Relaxed structures: R-3m TlSbTe2(01-12) on R-3m RbSmS2(10-14)

2 cells of TlSbTe2(01-12) on 2 of RbSmS2(10-14), with [01-1-1] along [1-210]; the film is strained by +1.3% and +1.2% in the plane and −1.7% along its normal. The learned potential PET-MAD placed the film on the substrate, for up to three pairs of terminations. DFT then relaxed up to 6 Å on each side of the interface, with the rest of the substrate held and the rest of the film rigid, and the same atoms of each slab alone.

The interface (12 Rb, 24 S, 14 Sb, 12 Sm, 28 Te and 14 Tl atoms), relaxed in r2SCAN+rVV10:
104
Lattice="8.2766 0 0 0 9.0048 0 0 0 56" pbc="T T F"
Rb 2.074 8.538 6.54
Rb 6.212 8.538 6.54
S 0.002 2.267 6.56
S 4.141 2.267 6.56
Sm 2.068 3.978 6.981
Sm 6.206 3.978 6.981
S 0.002 5.889 6.976
S 4.14 5.889 6.976
S 2.07 4.085 9.608
S 6.208 4.085 9.608
Rb 0.001 1.409 9.715
Rb 4.139 1.409 9.715
Sm -0.001 5.984 9.725
Sm 4.138 5.984 9.725
S 2.069 7.82 9.941
S 6.207 7.82 9.941
S 0 5.892 12.492
S 4.138 5.892 12.492
Rb 2.069 3.299 12.706
Rb 6.207 3.299 12.706
Sm 2.069 7.802 12.706
Sm 6.207 7.802 12.706
S 0 0.707 12.919
S 4.138 0.707 12.919
S 2.069 7.793 15.53
S 6.207 7.793 15.53
Sm 0 0.699 15.743
Sm 4.138 0.699 15.743
Rb 0 5.201 15.743
Rb 4.138 5.201 15.743
S 2.069 2.609 15.957
S 6.207 2.609 15.957
S 0.005 0.665 18.544
S 4.145 0.662 18.589
Sm 2.07 2.547 18.769
Sm 6.218 2.541 18.794
Rb 2.083 7.095 18.774
Rb 6.203 7.108 18.82
S 4.159 4.492 18.92
S 8.274 4.477 18.963
S 2.115 2.587 21.558
S 6.195 2.598 21.642
Sm 4.122 4.512 21.595
Sm 0.057 4.515 21.733
Rb 8.267 8.993 21.687
S 2.119 6.325 21.984
S 6.195 6.338 22.145
Rb 4.055 0.015 22.245
Te 0.284 4.06 24.914
Te 0.473 8.535 25.017
Tl 6.178 6.306 25.062
Tl 6.304 1.844 25.667
Sb 1.983 6.163 25.927
Sb 2.235 1.575 26.23
Te 3.913 4.003 27.519
Te 3.914 8.559 27.5
Te 0.313 6.256 28.211
Te 0.28 1.788 28.255
Tl 5.472 6.181 29.414
Tl 5.443 1.787 29.505
Sb 1.672 4.04 29.73
Sb 1.661 8.477 29.805
Te 2.942 1.779 31.463
Te 2.942 6.281 31.463
Te 7.519 4.04 31.597
Te 7.519 8.543 31.597
Sb 0.478 1.788 33.331
Tl 4.616 4.037 33.331
Sb 0.478 6.29 33.331
Tl 4.616 8.539 33.331
Te 1.714 4.03 35.058
Te 1.714 8.532 35.058
Te 6.291 1.789 35.192
Te 6.291 6.291 35.192
Tl 3.389 1.786 36.926
Sb 7.527 4.039 36.926
Tl 3.389 6.288 36.926
Sb 7.527 8.541 36.926
Te 0.487 1.779 38.653
Te 0.487 6.281 38.653
Te 5.064 4.04 38.787
Te 5.064 8.543 38.787
Sb 6.3 1.788 40.521
Tl 2.162 4.037 40.521
Sb 6.3 6.29 40.521
Tl 2.162 8.539 40.521
Te 7.537 4.03 42.248
Te 7.537 8.532 42.248
Te 3.837 1.789 42.382
Te 3.837 6.291 42.382
Tl 0.982 1.78 44.144
Sb 4.913 4.039 44.123
Tl 0.982 6.282 44.144
Sb 4.913 8.541 44.123
Te 2.602 4.034 45.916
Te 2.602 8.536 45.916
Te 6.287 1.785 45.96
Te 6.287 6.287 45.96
Sb 4.088 1.792 47.814
Sb 4.088 6.294 47.814
Tl 7.873 4.041 47.863
Tl 7.873 8.543 47.863
Te 5.043 4.036 49.493
Te 5.043 8.538 49.493

The strained slab of R-3m TlSbTe2(01-12) alone (14 Sb, 28 Te and 14 Tl atoms), relaxed in r2SCAN+rVV10:
56
Lattice="8.2766 0 0 0 9.0048 0 0 0 38.4" pbc="T T F"
Te 0.484 4.005 6.84
Te 0.483 8.506 6.841
Tl 6.132 1.753 7.967
Tl 6.131 6.256 7.97
Sb 1.996 1.783 8.065
Sb 2.001 6.286 8.068
Te 3.961 3.988 9.672
Te 3.961 8.488 9.672
Te 0.289 1.743 10.302
Te 0.288 6.247 10.302
Tl 5.483 1.744 11.682
Tl 5.483 6.247 11.682
Sb 1.695 3.992 11.861
Sb 1.695 8.494 11.861
Te 2.917 1.74 13.573
Te 2.917 6.242 13.573
Te 7.494 4.001 13.707
Te 7.494 8.503 13.707
Sb 0.453 1.749 15.441
Tl 4.591 3.998 15.441
Sb 0.453 6.251 15.441
Tl 4.591 8.5 15.441
Te 1.69 3.991 17.168
Te 1.69 8.493 17.168
Te 6.267 1.75 17.302
Te 6.267 6.252 17.302
Tl 3.364 1.746 19.036
Sb 7.502 4 19.036
Tl 3.364 6.249 19.036
Sb 7.502 8.502 19.036
Te 0.463 1.74 20.763
Te 0.463 6.242 20.763
Te 5.039 4.001 20.897
Te 5.039 8.503 20.897
Sb 6.275 1.749 22.631
Tl 2.137 3.998 22.631
Sb 6.275 6.251 22.631
Tl 2.137 8.5 22.631
Te 7.512 3.991 24.358
Te 7.512 8.493 24.358
Te 3.812 1.75 24.492
Te 3.812 6.252 24.492
Sb 4.888 4 26.233
Sb 4.888 8.502 26.233
Tl 0.957 1.741 26.254
Tl 0.957 6.243 26.254
Te 2.577 3.994 28.026
Te 2.577 8.497 28.026
Te 6.263 1.746 28.07
Te 6.263 6.248 28.07
Sb 4.063 1.752 29.924
Sb 4.063 6.255 29.924
Tl 7.848 4.002 29.973
Tl 7.848 8.504 29.973
Te 5.019 3.997 31.603
Te 5.019 8.499 31.603
